Computed properties of Ag3InAl2Se6 (I212121)

This crystal was built from Ag3InAl2Se6 (I-4; itself a constructed crystal) by rearranging the Al and In atoms into a pattern of space group I212121.

Method
Structure relaxed by HSE06 in the program VASP. Relaxed separately: r2SCAN (VASP) and the machine-learned potential MACE-MPA-0.

Computing times, on virtual CPUs of a shared Intel Xeon server
Method | k-points | One run
HSE06 (VASP) | 2×2×2 | 17 min on 16 CPUs
r2SCAN (VASP) | 4×4×4 | 4.2 min on 8 CPUs
HSEsol (VASP) | 2×2×2 | 7.4 min on 16 CPUs
MACE-MPA-0 | n/a | under 1 s on 1 CPU
One run is the wall time to compute the 24-atom cell from scratch, at fixed geometry with those k-points, plus any analysis of its bands, orbitals and charges, which differs between methods. Semilocal runs correct the energies, forces and stresses of HSE06 (VASP) for a coarse k-mesh, and a single run's time leaves them out.

The HSE06 k-mesh is coarse, which can put its gap about 0.1 eV off.

Structure
The crystal is orthorhombic, I212121 (No. 24), with a = 6.044 Å, b = 6.060 Å, c = 33.917 Å. Its sites are Al 4c (0, 1/4, 0.1294), 4c (0, 1/4, 0.7903); In 4c (0, 1/4, 0.4553); Se 8d (0.226, 0.489, 0.0900), 8d (0.247, 0.039, 0.1702), 4a (0.709, 0, 1/4), 4b (1/4, 0.992, 0); Ag 4c (0, 1/4, 0.6313), 4c (0, 1/4, 0.9544), 4c (0, 1/4, 0.2893).

Properties
Property | Method and value
Band gap (eV) | HSE06 gives 1.77, r2SCAN gives 1.20
Formation energy (eV/atom) | HSE06 gives −0.702, r2SCAN gives −0.671, MACE-MPA-0 gives −0.568
Volume per atom (Å³) | HSE06 gives 25.88, r2SCAN gives 25.71, MACE-MPA-0 gives 26.60
Bulk modulus (GPa) | MACE-MPA-0 gives 47
Harmonic-mean electron mass (m_e) | r2SCAN gives 0.146
Harmonic-mean hole mass (m_e) | r2SCAN gives 0.40

In HSE06 the gap is direct; the valence edge is mainly Se p and Ag d. PBEsol in the program VASP disagrees on the band gap, giving 0.61 eV. SG4 typically makes a semiconductor's gap 1.2 eV too narrow. SG4 in the program VASP disagrees on the band gap, giving 0.70 eV.

Stability
At 0 K, MACE-MPA-0 finds no imaginary vibration at the zone centre.